Relaxed structures from a DFT study of interstitial B at the Σ9 (221)[1-10] symmetric tilt grain boundary in fluorite CoSi2

They can include metastable forms and reference structures, such as a clean host or a free molecule. Learned potentials proposed many of the starting structures, and made any amorphous part.

A periodic cell (BCo84Si168), relaxed in r2SCAN with the first 42 atoms held:
253
Lattice="11.276 0 0 0 11.276 0 0 0 24.9794" pbc="T T T"
Si 0.94 6.16 0.242
Si 4.698 6.16 0.242
Si 8.457 6.16 0.242
Co 2.819 4.987 0.597
Co 6.578 4.987 0.597
Co 10.336 4.987 0.597
Si 0.94 3.656 0.816
Si 4.698 3.656 0.816
Si 8.457 3.656 0.816
Si 2.819 9.243 1.074
Si 6.578 9.243 1.074
Si 10.336 9.243 1.074
Co 0.94 8.095 1.354
Co 4.698 8.095 1.354
Co 8.457 8.095 1.354
Si 2.819 6.859 1.876
Si 6.578 6.859 1.876
Si 10.336 6.859 1.876
Si 0.94 1.265 1.994
Si 4.698 1.265 1.994
Si 8.457 1.265 1.994
Si 0.94 6.903 22.986
Si 4.698 6.903 22.986
Si 8.457 6.903 22.986
Si 2.819 1.221 23.104
Si 6.578 1.221 23.104
Si 10.336 1.221 23.104
Co 0.94 2.457 23.626
Co 4.698 2.457 23.626
Co 8.457 2.457 23.626
Si 2.819 3.605 23.905
Si 6.578 3.605 23.905
Si 10.336 3.605 23.905
Si 0.94 9.294 24.164
Si 4.698 9.294 24.164
Si 8.457 9.294 24.164
Co 2.819 10.625 24.382
Co 6.578 10.625 24.382
Co 10.336 10.625 24.382
Si 0.94 0.522 24.738
Si 4.698 0.522 24.738
Si 8.457 0.522 24.738
Co 2.822 0.008 2.099
Co 6.578 0.01 2.095
Co 10.335 0.008 2.099
Si 2.824 4.385 2.743
Si 6.578 4.388 2.749
Si 10.332 4.386 2.743
Si 0.941 9.994 2.702
Si 4.701 9.992 2.705
Si 8.455 9.993 2.704
Co 0.94 3.137 3.099
Co 4.699 3.136 3.112
Co 8.457 3.137 3.112
Si 2.822 1.877 3.576
Si 6.579 1.876 3.577
Si 10.336 1.876 3.576
Si 0.941 7.512 3.601
Si 4.706 7.513 3.609
Si 8.451 7.513 3.609
Co 2.828 6.277 4.056
Co 6.579 6.274 4.077
Co 10.33 6.278 4.055
Si 0.941 5.016 4.449
Si 2.824 10.683 4.406
Si 6.58 10.686 4.404
Si 10.336 10.684 4.406
Si 4.705 5.006 4.494
Si 8.454 5.007 4.495
Co 0.943 9.437 4.861
Co 4.709 9.439 4.87
Co 8.451 9.44 4.869
Si 0.945 2.52 5.332
Si 2.832 8.191 5.324
Si 10.33 8.192 5.324
Si 4.705 2.533 5.36
Si 8.459 2.534 5.36
Si 6.581 8.17 5.374
Co 2.823 1.271 5.776
Co 6.583 1.271 5.774
Co 10.343 1.271 5.776
Si 0.945 0.018 6.229
Si 4.705 0.019 6.232
Si 8.462 0.019 6.232
Si 2.856 5.641 6.229
Si 10.312 5.643 6.229
Si 6.584 5.648 6.273
Co 0.946 4.385 6.649
Co 4.709 4.383 6.728
Co 8.46 4.384 6.728
Si 2.832 3.126 7.135
Si 10.338 3.127 7.137
Si 0.948 8.838 7.069
Si 4.734 8.813 7.085
Si 8.437 8.815 7.084
Si 6.586 3.124 7.15
Co 2.862 7.572 7.521
Co 10.308 7.575 7.52
Co 6.586 7.538 7.595
Si 0.945 6.399 7.709
Si 2.832 0.663 8.013
Si 6.588 0.654 8.006
Si 10.346 0.664 8.014
Si 4.716 6.279 8.037
Si 8.46 6.28 8.038
Co 0.951 10.671 8.439
Co 4.71 10.669 8.437
Co 8.469 10.67 8.437
Si 0.951 3.69 8.798
Si 4.702 3.779 8.927
Si 8.478 3.779 8.928
Si 2.831 9.432 8.872
Si 6.591 9.431 8.897
Si 10.348 9.433 8.872
Co 2.821 2.537 9.435
Co 6.59 2.519 9.403
Co 10.359 2.538 9.437
Si 2.874 6.963 9.688
Si 10.311 6.962 9.686
Si 0.952 1.255 9.783
Si 4.705 1.277 9.768
Si 8.476 1.277 9.768
Co 0.956 5.724 9.799
Si 6.591 6.938 9.763
Co 4.697 5.671 10.317
Co 8.486 5.671 10.318
Si 6.592 4.433 10.481
Si 2.74 4.492 10.48
Si 10.445 4.494 10.48
Si 0.955 10.029 10.633
Si 4.702 10.036 10.63
Si 8.484 10.036 10.63
Co 2.818 8.77 11.136
Co 10.369 8.769 11.137
Co 6.594 8.81 11.167
Si 0.956 7.528 11.353
Si 4.718 7.65 11.426
Si 8.469 7.65 11.426
B 0.956 5.327 11.62
Si 2.815 1.984 11.715
Si 6.592 1.982 11.697
Si 10.37 1.985 11.717
Co 0.955 0.626 11.926
Co 4.702 0.638 11.905
Co 8.483 0.638 11.905
Si 2.833 10.717 12.255
Si 10.353 10.717 12.255
Si 6.593 10.758 12.255
Si 6.596 5.042 12.742
Si 2.816 5.007 12.799
Si 10.376 5.008 12.801
Co 4.699 6.218 13.077
Co 8.492 6.219 13.078
Co 0.959 6.308 13.242
Si 6.595 7.538 13.307
Si 2.859 7.598 13.278
Si 10.332 7.596 13.283
Si 0.956 1.995 13.614
Si 4.703 1.988 13.603
Si 8.485 1.988 13.603
Co 6.594 3.125 13.879
Co 2.831 3.127 13.955
Co 10.357 3.127 13.955
Si 4.726 4.362 14.396
Si 8.459 4.362 14.397
Si 0.955 4.372 14.485
Si 2.832 9.962 14.49
Si 6.592 9.953 14.472
Si 10.35 9.963 14.49
Co 0.953 11.219 14.621
Co 4.716 11.216 14.604
Co 8.466 11.217 14.604
Si 2.834 1.225 15.249
Si 6.591 1.239 15.227
Si 10.347 1.225 15.249
Si 4.718 6.841 15.233
Si 8.466 6.842 15.233
Si 0.95 6.84 15.411
Co 2.837 8.083 15.604
Co 6.59 8.088 15.593
Co 10.342 8.087 15.609
Si 6.591 3.736 16.13
Si 0.951 9.361 16.078
Si 4.714 9.354 16.069
Si 8.464 9.356 16.07
Si 2.834 3.736 16.18
Si 10.347 3.736 16.18
Co 4.712 4.976 16.583
Co 8.466 4.976 16.583
Co 0.951 4.956 16.67
Si 0.95 0.57 16.925
Si 4.714 0.569 16.914
Si 8.463 0.569 16.914
Si 2.845 6.231 17.03
Si 6.588 6.239 17.003
Si 10.331 6.232 17.03
Co 2.834 1.808 17.414
Co 6.587 1.823 17.394
Co 10.341 1.808 17.414
Si 6.586 8.714 17.842
Si 0.948 3.054 17.924
Si 4.709 3.083 17.897
Si 8.464 3.084 17.897
Si 2.831 8.716 17.855
Si 10.341 8.718 17.857
Co 0.947 9.974 18.263
Co 4.707 9.977 18.256
Co 8.463 9.978 18.257
Si 2.827 11.222 18.735
Si 6.583 11.231 18.724
Si 10.342 11.222 18.735
Si 0.947 5.629 18.824
Si 4.709 5.621 18.775
Si 8.46 5.622 18.775
Co 2.831 6.876 19.236
Co 6.584 6.873 19.224
Co 10.337 6.877 19.236
Si 2.828 2.493 19.617
Si 6.583 2.493 19.603
Si 10.338 2.493 19.617
Si 0.945 8.139 19.646
Si 4.707 8.14 19.638
Si 8.457 8.14 19.638
Co 0.944 3.748 20.122
Co 4.705 3.756 20.105
Co 8.459 3.757 20.105
Si 0.943 10.62 20.482
Si 4.704 10.623 20.478
Si 8.458 10.623 20.479
Si 2.825 5.005 20.585
Si 6.581 5.008 20.579
Si 10.338 5.005 20.584
Co 2.823 0.605 20.918
Co 6.58 0.611 20.912
Co 10.338 0.606 20.918
Si 0.941 1.834 21.377
Si 4.7 1.842 21.372
Si 8.458 1.842 21.371
Si 2.823 7.503 21.413
Si 6.58 7.501 21.408
Si 10.337 7.503 21.413
Co 0.942 8.767 21.878
Co 4.702 8.768 21.874
Co 8.456 8.768 21.874
Si 2.82 10.006 22.243
Si 6.578 10.011 22.24
Si 10.336 10.006 22.243
Si 0.942 4.341 22.276
Si 4.702 4.341 22.269
Si 8.458 4.341 22.269
Co 2.82 5.639 22.881
Co 6.579 5.639 22.88
Co 10.338 5.639 22.88

A periodic cell (BCo84Si168), relaxed in r2SCAN with the first 42 atoms held:
253
Lattice="11.276 0 0 0 11.276 0 0 0 24.9794" pbc="T T T"
Si 0.94 6.16 0.242
Si 4.698 6.16 0.242
Si 8.457 6.16 0.242
Co 2.819 4.987 0.597
Co 6.578 4.987 0.597
Co 10.336 4.987 0.597
Si 0.94 3.656 0.816
Si 4.698 3.656 0.816
Si 8.457 3.656 0.816
Si 2.819 9.243 1.074
Si 6.578 9.243 1.074
Si 10.336 9.243 1.074
Co 0.94 8.095 1.354
Co 4.698 8.095 1.354
Co 8.457 8.095 1.354
Si 2.819 6.859 1.876
Si 6.578 6.859 1.876
Si 10.336 6.859 1.876
Si 0.94 1.265 1.994
Si 4.698 1.265 1.994
Si 8.457 1.265 1.994
Si 0.94 6.903 22.986
Si 4.698 6.903 22.986
Si 8.457 6.903 22.986
Si 2.819 1.221 23.104
Si 6.578 1.221 23.104
Si 10.336 1.221 23.104
Co 0.94 2.457 23.626
Co 4.698 2.457 23.626
Co 8.457 2.457 23.626
Si 2.819 3.605 23.905
Si 6.578 3.605 23.905
Si 10.336 3.605 23.905
Si 0.94 9.294 24.164
Si 4.698 9.294 24.164
Si 8.457 9.294 24.164
Co 2.819 10.625 24.382
Co 6.578 10.625 24.382
Co 10.336 10.625 24.382
Si 0.94 0.522 24.738
Si 4.698 0.522 24.738
Si 8.457 0.522 24.738
Co 2.82 0.002 2.087
Co 6.578 0.001 2.105
Co 10.338 0.001 2.105
Si 2.82 4.378 2.74
Si 6.581 4.379 2.744
Si 10.334 4.379 2.744
Si 0.939 9.98 2.71
Si 4.7 9.98 2.71
Si 8.458 9.98 2.715
Co 0.938 3.134 3.103
Co 4.702 3.134 3.102
Co 8.458 3.133 3.109
Si 2.82 1.869 3.543
Si 6.581 1.866 3.571
Si 10.335 1.866 3.571
Si 0.94 7.489 3.607
Si 4.7 7.489 3.608
Si 8.458 7.494 3.612
Co 2.82 6.258 4.068
Co 6.581 6.261 4.068
Co 10.334 6.261 4.068
Si 2.822 10.639 4.384
Si 6.581 10.651 4.407
Si 10.339 10.651 4.407
Si 0.937 5.002 4.481
Si 4.703 5.001 4.482
Si 8.458 4.996 4.497
Co 0.944 9.397 4.873
Co 4.702 9.397 4.873
Co 8.461 9.404 4.883
Si 0.936 2.51 5.337
Si 4.713 2.51 5.337
Si 8.462 2.514 5.352
Si 2.823 8.14 5.382
Si 6.582 8.143 5.383
Si 10.34 8.143 5.383
Co 2.825 1.234 5.705
Co 6.587 1.247 5.76
Co 10.339 1.247 5.76
Si 0.943 11.263 6.198
Si 4.709 11.264 6.198
Si 8.464 11.268 6.216
Si 2.825 5.625 6.261
Si 6.594 5.624 6.259
Si 10.332 5.624 6.259
Co 0.933 4.378 6.699
Co 4.718 4.377 6.699
Co 8.463 4.365 6.721
Si 2.825 3.126 6.995
Si 6.586 3.102 7.128
Si 10.343 3.102 7.128
Si 0.947 8.734 7.086
Si 4.707 8.734 7.086
Si 8.466 8.747 7.097
Co 2.827 7.481 7.603
Co 6.587 7.484 7.596
Co 10.346 7.484 7.597
Si 2.83 0.551 7.896
Si 6.598 0.617 7.977
Si 10.341 0.617 7.978
Si 0.952 6.231 8.073
Si 4.706 6.232 8.072
Si 8.467 6.239 8.071
Co 0.947 10.613 8.393
Co 4.716 10.613 8.393
Co 8.47 10.633 8.413
Si 0.959 3.75 8.892
Si 4.705 3.75 8.892
Si 8.469 3.753 8.911
Si 2.832 9.39 8.869
Si 6.596 9.393 8.865
Si 10.344 9.393 8.865
Co 2.833 2.449 9.134
Co 6.591 2.493 9.383
Co 10.35 2.494 9.382
Si 0.929 1.225 9.67
Si 4.738 1.223 9.67
Si 8.471 1.243 9.74
Si 2.83 6.896 9.778
Si 6.582 6.906 9.766
Si 10.357 6.906 9.767
Co 0.966 5.611 10.369
Co 4.695 5.613 10.364
Co 8.469 5.627 10.361
Si 2.833 4.264 10.515
Si 6.587 4.373 10.491
Si 10.35 4.372 10.491
Si 0.949 10.025 10.596
Si 4.72 10.023 10.596
Si 8.472 10.04 10.612
Co 2.834 8.806 11.133
Co 6.596 8.799 11.123
Co 10.35 8.8 11.123
Si 2.836 1.642 11.203
Si 0.953 7.645 11.412
Si 4.716 7.644 11.41
Si 8.473 7.65 11.401
Si 6.587 1.975 11.687
Si 10.355 1.978 11.687
Co 0.952 0.627 11.872
Co 4.716 0.623 11.874
Co 8.472 0.644 11.892
Si 6.596 10.737 12.233
Si 10.351 10.738 12.233
B 2.831 3.195 12.314
Si 2.833 10.711 12.3
Si 6.585 5.1 12.728
Si 10.375 5.1 12.728
Si 2.838 5.159 12.795
Co 0.963 6.295 13.116
Co 4.716 6.292 13.113
Co 8.478 6.27 13.078
Si 6.602 7.621 13.302
Si 10.349 7.622 13.302
Si 2.839 7.664 13.306
Si 1.034 2.08 13.539
Si 4.639 2.077 13.54
Si 8.475 2.034 13.565
Co 6.572 3.172 13.852
Co 10.376 3.174 13.854
Co 2.836 3.309 14.165
Si 8.473 4.403 14.365
Si 0.905 4.464 14.458
Si 4.767 4.463 14.455
Si 2.835 10.01 14.523
Si 6.585 10.035 14.477
Si 10.361 10.035 14.477
Co 0.982 0.023 14.561
Co 4.688 0.023 14.566
Co 8.473 0.01 14.611
Si 6.579 1.299 15.207
Si 10.365 1.299 15.207
Si 8.474 6.906 15.222
Si 2.833 1.313 15.257
Si 0.948 6.91 15.271
Si 4.722 6.91 15.268
Co 2.835 8.145 15.62
Co 6.599 8.162 15.595
Co 10.347 8.163 15.596
Si 6.597 3.786 16.123
Si 10.346 3.786 16.124
Si 0.947 9.423 16.065
Si 4.72 9.422 16.065
Si 8.471 9.421 16.066
Si 2.832 3.85 16.324
Co 8.47 5.023 16.559
Co 0.923 5.053 16.644
Co 4.741 5.052 16.642
Si 0.952 0.624 16.908
Si 4.71 0.624 16.909
Si 8.469 0.625 16.902
Si 2.831 6.306 17.026
Si 6.615 6.307 17.004
Si 10.323 6.307 17.006
Co 2.829 1.855 17.433
Co 6.588 1.869 17.379
Co 10.348 1.869 17.379
Si 6.593 8.763 17.849
Si 10.341 8.764 17.849
Si 0.937 3.125 17.91
Si 4.72 3.124 17.909
Si 8.467 3.133 17.882
Si 2.829 8.761 17.865
Co 0.945 10.025 18.252
Co 4.709 10.025 18.253
Co 8.465 10.03 18.257
Si 6.586 0.003 18.717
Si 10.342 0.003 18.717
Si 2.826 11.261 18.733
Si 0.941 5.673 18.82
Si 4.712 5.672 18.819
Si 8.465 5.652 18.763
Co 2.826 6.913 19.244
Co 6.593 6.915 19.228
Co 10.334 6.915 19.229
Si 2.825 2.527 19.635
Si 6.587 2.519 19.6
Si 10.339 2.519 19.6
Si 0.94 8.179 19.633
Si 4.709 8.178 19.633
Si 8.462 8.182 19.633
Co 0.941 3.783 20.114
Co 4.707 3.783 20.114
Co 8.462 3.781 20.097
Si 0.941 10.644 20.482
Si 4.704 10.644 20.482
Si 8.461 10.647 20.482
Si 2.823 5.033 20.588
Si 6.587 5.035 20.577
Si 10.335 5.035 20.578
Co 2.822 0.626 20.916
Co 6.58 0.632 20.909
Co 10.339 0.632 20.909
Si 0.94 1.861 21.372
Si 4.702 1.861 21.372
Si 8.459 1.864 21.366
Si 2.822 7.519 21.422
Si 6.583 7.517 21.415
Si 10.336 7.517 21.416
Co 0.939 8.778 21.876
Co 4.703 8.778 21.876
Co 8.459 8.78 21.877
Si 2.82 10.021 22.237
Si 6.579 10.026 22.235
Si 10.336 10.026 22.235
Si 0.939 4.349 22.277
Si 4.703 4.349 22.277
Si 8.459 4.346 22.268
Co 2.82 5.644 22.886
Co 6.579 5.645 22.881
Co 10.337 5.644 22.881

A periodic cell (BCo84Si168), relaxed in r2SCAN with the first 42 atoms held:
253
Lattice="11.276 0 0 0 11.276 0 0 0 24.9794" pbc="T T T"
Si 0.94 6.16 0.242
Si 4.698 6.16 0.242
Si 8.457 6.16 0.242
Co 2.819 4.987 0.597
Co 6.578 4.987 0.597
Co 10.336 4.987 0.597
Si 0.94 3.656 0.816
Si 4.698 3.656 0.816
Si 8.457 3.656 0.816
Si 2.819 9.243 1.074
Si 6.578 9.243 1.074
Si 10.336 9.243 1.074
Co 0.94 8.095 1.354
Co 4.698 8.095 1.354
Co 8.457 8.095 1.354
Si 2.819 6.859 1.876
Si 6.578 6.859 1.876
Si 10.336 6.859 1.876
Si 0.94 1.265 1.994
Si 4.698 1.265 1.994
Si 8.457 1.265 1.994
Si 0.94 6.903 22.986
Si 4.698 6.903 22.986
Si 8.457 6.903 22.986
Si 2.819 1.221 23.104
Si 6.578 1.221 23.104
Si 10.336 1.221 23.104
Co 0.94 2.457 23.626
Co 4.698 2.457 23.626
Co 8.457 2.457 23.626
Si 2.819 3.605 23.905
Si 6.578 3.605 23.905
Si 10.336 3.605 23.905
Si 0.94 9.294 24.164
Si 4.698 9.294 24.164
Si 8.457 9.294 24.164
Co 2.819 10.625 24.382
Co 6.578 10.625 24.382
Co 10.336 10.625 24.382
Si 0.94 0.522 24.738
Si 4.698 0.522 24.738
Si 8.457 0.522 24.738
Co 2.82 0.006 2.104
Co 6.578 0.007 2.093
Co 10.336 0.005 2.104
Si 0.939 9.988 2.713
Si 4.698 9.988 2.71
Si 8.455 9.988 2.712
Si 2.816 4.391 2.752
Si 6.575 4.397 2.756
Si 10.335 4.39 2.751
Co 0.937 3.14 3.109
Co 4.697 3.143 3.105
Co 8.456 3.142 3.106
Si 2.819 1.88 3.577
Si 6.576 1.88 3.565
Si 10.335 1.878 3.574
Si 0.936 7.512 3.615
Si 4.693 7.508 3.615
Si 8.455 7.511 3.618
Co 2.812 6.277 4.073
Co 6.573 6.284 4.084
Co 10.337 6.276 4.073
Si 2.818 10.679 4.412
Si 6.576 10.675 4.402
Si 10.334 10.677 4.411
Si 0.937 5.008 4.506
Si 4.693 5.014 4.5
Si 8.453 5.018 4.491
Co 0.938 9.43 4.881
Co 4.697 9.426 4.875
Co 8.454 9.429 4.881
Si 0.937 2.537 5.358
Si 4.694 2.548 5.353
Si 8.457 2.547 5.354
Si 2.816 8.169 5.376
Si 6.576 8.17 5.402
Si 10.333 8.171 5.375
Co 2.819 1.279 5.773
Co 6.577 1.276 5.752
Co 10.333 1.275 5.769
Si 0.937 0.02 6.22
Si 4.699 0.016 6.21
Si 8.458 0.018 6.222
Si 2.808 5.658 6.27
Si 6.566 5.684 6.291
Si 10.342 5.651 6.27
Co 0.943 4.38 6.737
Co 4.682 4.406 6.726
Co 8.451 4.414 6.711
Si 6.576 3.15 7.098
Si 10.323 3.136 7.135
Si 0.937 8.793 7.097
Si 4.69 8.786 7.084
Si 8.457 8.801 7.096
Si 2.816 3.125 7.162
Co 2.814 7.537 7.594
Co 10.33 7.535 7.587
Co 6.576 7.572 7.65
Si 2.809 0.65 7.978
Si 6.603 0.659 7.957
Si 10.328 0.665 7.996
Si 0.935 6.283 8.05
Si 4.699 6.299 8.061
Si 8.45 6.295 8.062
Co 0.941 10.678 8.427
Co 4.713 10.652 8.405
Co 8.461 10.671 8.436
Si 0.93 3.767 8.924
Si 4.681 3.83 8.913
Si 8.45 3.827 8.904
Si 2.807 9.435 8.875
Si 10.357 9.428 8.861
Si 6.578 9.461 8.946
Co 6.58 2.561 9.335
Co 10.29 2.532 9.396
Si 4.751 1.307 9.542
Co 2.829 2.487 9.473
Si 0.891 1.283 9.739
Si 8.415 1.283 9.766
Si 2.811 6.98 9.77
Si 6.577 7.045 9.834
Si 10.333 6.963 9.76
Co 0.93 5.677 10.301
Co 4.71 5.731 10.338
Co 8.428 5.717 10.349
Si 6.567 4.451 10.442
Si 10.312 4.443 10.479
Si 2.821 4.466 10.477
Si 8.5 10.05 10.577
Si 0.923 10.083 10.626
Si 4.645 10.104 10.6
Co 10.35 8.84 11.127
Co 2.824 8.851 11.17
Si 0.945 7.669 11.421
Co 6.624 9.008 11.416
Si 4.729 7.723 11.471
Si 8.466 7.694 11.47
Co 4.353 0.905 11.648
Si 6.46 2.099 11.63
Si 10.2 1.996 11.675
Si 2.581 2.245 11.802
Co 8.227 0.618 11.941
Co 0.816 0.717 11.9
Si 2.668 10.806 12.262
Si 10.239 10.783 12.258
Si 5.972 11.026 12.399
Si 6.607 5.043 12.715
Si 10.352 5.037 12.746
B 7.765 10.185 12.694
Si 2.841 5.033 12.756
Co 0.96 6.228 13.063
Co 4.72 6.232 13.07
Co 8.478 6.241 13.087
Si 2.833 7.549 13.304
Si 10.367 7.549 13.294
Si 6.594 7.508 13.378
Si 4.666 2.038 13.531
Si 8.467 2.003 13.596
Si 0.943 2.001 13.655
Co 6.581 3.123 13.858
Co 10.326 3.12 13.893
Co 2.809 3.169 13.967
Si 0.92 4.389 14.395
Si 4.714 4.386 14.388
Si 8.457 4.381 14.377
Si 2.877 9.939 14.432
Si 6.611 9.919 14.44
Si 10.451 9.913 14.44
Co 8.546 11.105 14.417
Co 4.764 11.231 14.479
Co 1.005 11.213 14.584
Si 2.866 1.236 15.221
Si 6.608 1.221 15.173
Si 10.351 1.205 15.202
Si 0.972 6.842 15.227
Si 4.727 6.843 15.234
Si 8.476 6.853 15.239
Co 2.85 8.095 15.589
Co 6.595 8.113 15.621
Co 10.37 8.085 15.595
Si 6.593 3.745 16.109
Si 10.35 3.747 16.13
Si 8.504 9.35 16.066
Si 0.986 9.359 16.069
Si 4.713 9.366 16.063
Si 2.84 3.759 16.172
Co 0.952 4.983 16.587
Co 4.726 4.984 16.583
Co 8.468 4.98 16.57
Si 0.969 0.569 16.899
Si 4.726 0.577 16.885
Si 8.486 0.557 16.877
Si 2.839 6.245 17
Si 6.597 6.246 17.009
Si 10.35 6.239 17.005
Co 6.611 1.804 17.337
Co 2.849 1.813 17.388
Co 10.35 1.808 17.361
Si 2.841 8.718 17.84
Si 10.36 8.717 17.838
Si 0.954 3.078 17.878
Si 4.729 3.084 17.88
Si 8.475 3.087 17.877
Si 6.597 8.723 17.854
Co 4.715 9.998 18.24
Co 8.478 9.991 18.239
Co 0.959 9.984 18.252
Si 2.832 11.235 18.728
Si 6.597 11.24 18.719
Si 10.357 11.237 18.723
Si 0.954 5.627 18.77
Si 4.716 5.627 18.768
Si 8.47 5.625 18.761
Co 2.834 6.878 19.222
Co 6.592 6.88 19.229
Co 10.348 6.878 19.223
Si 2.833 2.494 19.594
Si 6.594 2.485 19.57
Si 10.346 2.487 19.58
Si 0.952 8.14 19.631
Si 4.711 8.148 19.625
Si 8.471 8.146 19.627
Co 0.948 3.75 20.089
Co 4.717 3.749 20.09
Co 8.467 3.751 20.088
Si 0.948 10.626 20.476
Si 4.707 10.627 20.472
Si 8.467 10.627 20.469
Si 2.83 5.002 20.565
Si 6.589 5.006 20.572
Si 10.344 5.004 20.568
Co 2.827 0.613 20.912
Co 6.585 0.616 20.905
Co 10.344 0.615 20.909
Si 0.945 1.845 21.369
Si 4.706 1.845 21.369
Si 8.462 1.846 21.367
Si 2.824 7.501 21.405
Si 6.583 7.502 21.409
Si 10.341 7.501 21.406
Co 0.944 8.769 21.87
Co 4.703 8.77 21.868
Co 8.462 8.771 21.868
Si 2.823 10.011 22.237
Si 6.582 10.015 22.234
Si 10.34 10.013 22.236
Si 0.943 4.338 22.257
Si 4.704 4.338 22.258
Si 8.461 4.338 22.257
Co 2.821 5.634 22.866
Co 6.581 5.637 22.874
Co 10.338 5.635 22.87
